Relaxed structures: Pm-3m K3OI(100) on Fd-3m Si(110)

3 cells of K3OI(100) on 4 of Si(110), with [010] along [001]; the film is strained by +3.3% and −2.6% in the plane and +0.1% along its normal. The learned potential PET-MAD placed the film on the substrate, for up to three pairs of terminations. DFT then relaxed up to 6 Å on each side of the interface, with the rest of the substrate held and the rest of the film rigid, and the same atoms of each slab alone.

The interface (8 H, 12 I, 36 K, 12 O and 96 Si atoms), relaxed in r2SCAN+rVV10:
164
Lattice="0 5.431 0 -15.3612 0 0 0 0 56" pbc="T T F"
H -15.353 2.223 6.528
H -11.513 2.223 6.528
H -7.673 2.223 6.528
H -3.832 2.223 6.528
H -13.43 4.58 6.528
H -9.589 4.58 6.528
H -5.749 4.58 6.528
H -1.909 4.58 6.528
Si -13.434 0.02 7.744
Si -9.593 0.02 7.744
Si -5.753 0.02 7.744
Si -1.913 0.02 7.744
Si -15.353 1.355 7.745
Si -11.513 1.355 7.745
Si -7.672 1.355 7.745
Si -3.832 1.355 7.745
Si -15.355 2.723 9.645
Si -11.515 2.723 9.645
Si -7.675 2.723 9.645
Si -3.834 2.723 9.645
Si -13.434 4.077 9.643
Si -9.594 4.077 9.643
Si -5.754 4.077 9.643
Si -1.913 4.077 9.643
Si -13.439 0.004 11.558
Si -9.598 0.004 11.558
Si -5.758 0.004 11.558
Si -1.918 0.004 11.558
Si -15.357 1.359 11.557
Si -11.517 1.359 11.557
Si -7.677 1.359 11.557
Si -3.836 1.359 11.557
Si -11.521 2.716 13.472
Si -7.681 2.716 13.472
Si -3.84 2.716 13.472
Si 0 2.716 13.472
Si -13.441 4.073 13.472
Si -9.601 4.073 13.472
Si -5.76 4.073 13.472
Si -1.92 4.073 13.472
Si -13.441 0 15.392
Si -9.601 0 15.392
Si -5.76 0 15.392
Si -1.92 0 15.392
Si -11.521 1.358 15.392
Si -7.681 1.358 15.392
Si -3.84 1.358 15.392
Si 0 1.358 15.392
Si -11.521 2.716 17.312
Si -7.681 2.716 17.312
Si -3.84 2.716 17.312
Si 0 2.716 17.312
Si -13.441 4.073 17.312
Si -9.601 4.073 17.312
Si -5.76 4.073 17.312
Si -1.92 4.073 17.312
Si -13.441 0 19.232
Si -9.601 0 19.232
Si -5.76 0 19.232
Si -1.92 0 19.232
Si -11.521 1.358 19.232
Si -7.681 1.358 19.232
Si -3.84 1.358 19.232
Si 0 1.358 19.232
Si -11.521 2.716 21.152
Si -7.681 2.716 21.152
Si -3.84 2.716 21.152
Si 0 2.716 21.152
Si -13.441 4.073 21.152
Si -9.601 4.073 21.152
Si -5.76 4.073 21.152
Si -1.92 4.073 21.152
Si -13.441 0 23.072
Si -9.601 0 23.072
Si -5.76 0 23.072
Si -1.92 0 23.072
Si -11.521 1.358 23.072
Si -7.681 1.358 23.072
Si -3.84 1.358 23.072
Si 0 1.358 23.072
Si -11.504 2.742 24.92
Si -9.579 4.03 24.881
Si -15.34 2.74 25.018
Si -7.678 2.656 25.034
Si -13.399 4.115 24.966
Si -3.837 2.679 25.069
Si -5.764 4.063 25.071
Si -1.923 4.088 25.071
Si -13.285 0.144 26.817
Si -9.713 5.312 26.79
Si -15.304 1.369 26.943
Si -11.34 1.588 26.939
Si -7.773 1.246 26.964
Si -1.877 0 27.058
Si -3.844 1.366 27.077
Si -5.79 5.398 27.065
Si -10.278 3.498 28.236
Si -13.196 3.922 28.438
Si -8.101 2.524 28.894
Si -15.073 2.582 28.935
Si -3.876 2.689 29.037
Si -6.061 3.983 28.979
Si -1.717 4.03 28.998
Si -11.586 4.886 29.747
O -6.231 4.675 30.492
O -1.536 4.722 30.51
K -8.73 5.111 30.674
K -14.424 5.174 30.981
K -3.895 5.184 30.978
K -11.528 2.133 31.123
K -6.198 1.858 31.224
K -1.61 1.889 31.246
O -11.56 4.705 31.407
K -11.516 4.612 33.938
I -14.197 1.845 33.978
I -8.907 1.82 33.959
K -6.471 4.52 34.004
K -1.302 4.526 34.026
I -3.877 1.793 34.065
K -14.112 4.533 36.55
O -11.553 4.534 36.55
K -8.992 4.533 36.55
O -6.432 4.534 36.55
K -3.872 4.533 36.55
O -1.312 4.534 36.55
K -11.556 1.819 36.55
K -6.435 1.819 36.55
K -1.315 1.819 36.55
I -14.114 1.819 39.182
I -8.994 1.819 39.182
I -3.874 1.819 39.182
K -11.553 4.534 39.182
K -6.432 4.534 39.182
K -1.312 4.534 39.182
K -11.556 1.819 41.814
K -6.435 1.819 41.814
K -1.315 1.819 41.814
K -14.112 4.533 41.814
O -11.553 4.534 41.814
K -8.992 4.533 41.814
O -6.432 4.534 41.814
K -3.872 4.533 41.814
O -1.312 4.534 41.814
I -14.114 1.819 44.446
I -8.994 1.819 44.446
I -3.874 1.819 44.446
K -11.553 4.534 44.446
K -6.432 4.534 44.446
K -1.312 4.534 44.446
K -11.547 1.825 47.043
K -6.427 1.825 47.043
K -1.307 1.825 47.043
K -14.112 4.53 47.036
K -8.992 4.53 47.036
K -3.871 4.53 47.036
O -11.552 4.536 47.1
O -6.432 4.536 47.1
O -1.311 4.536 47.1
I -14.117 1.82 49.533
I -8.997 1.82 49.533
I -3.876 1.82 49.533
K -11.552 4.536 49.625
K -6.432 4.536 49.625
K -1.311 4.536 49.625

The strained slab of Pm-3m K3OI(100) alone (12 I, 36 K and 12 O atoms), relaxed in r2SCAN+rVV10:
60
Lattice="0 5.431 0 -15.3612 0 0 0 0 32" pbc="T T F"
K -14.075 4.676 6.737
K -8.954 4.676 6.737
K -3.834 4.676 6.737
K -11.517 1.969 6.967
K -6.397 1.969 6.967
K -1.276 1.969 6.967
O -11.519 4.673 7.002
O -6.399 4.673 7.002
O -1.278 4.673 7.002
I -14.082 1.955 9.531
I -8.962 1.955 9.531
I -3.841 1.955 9.531
K -11.523 4.675 9.583
K -6.402 4.675 9.583
K -1.282 4.675 9.583
K -11.521 1.957 12.188
K -6.401 1.957 12.188
K -1.281 1.957 12.188
K -14.078 4.672 12.188
O -11.519 4.673 12.188
K -8.958 4.672 12.188
O -6.398 4.673 12.188
K -3.837 4.672 12.188
O -1.278 4.673 12.188
I -14.08 1.957 14.82
I -8.96 1.957 14.82
I -3.84 1.957 14.82
K -11.519 4.673 14.82
K -6.398 4.673 14.82
K -1.278 4.673 14.82
K -11.521 1.957 17.452
K -6.401 1.957 17.452
K -1.281 1.957 17.452
K -14.078 4.672 17.452
O -11.519 4.673 17.452
K -8.958 4.672 17.452
O -6.398 4.673 17.452
K -3.837 4.672 17.452
O -1.278 4.673 17.452
I -14.08 1.957 20.084
I -8.96 1.957 20.084
I -3.84 1.957 20.084
K -11.519 4.673 20.084
K -6.398 4.673 20.084
K -1.278 4.673 20.084
K -11.513 1.963 22.681
K -6.393 1.963 22.681
K -1.272 1.963 22.681
K -14.078 4.669 22.674
O -11.518 4.674 22.738
K -8.957 4.669 22.674
O -6.398 4.674 22.738
K -3.837 4.669 22.674
O -1.277 4.674 22.738
I -14.083 1.958 25.171
I -8.963 1.958 25.171
I -3.842 1.958 25.171
K -11.518 4.674 25.263
K -6.398 4.674 25.263
K -1.277 4.674 25.263
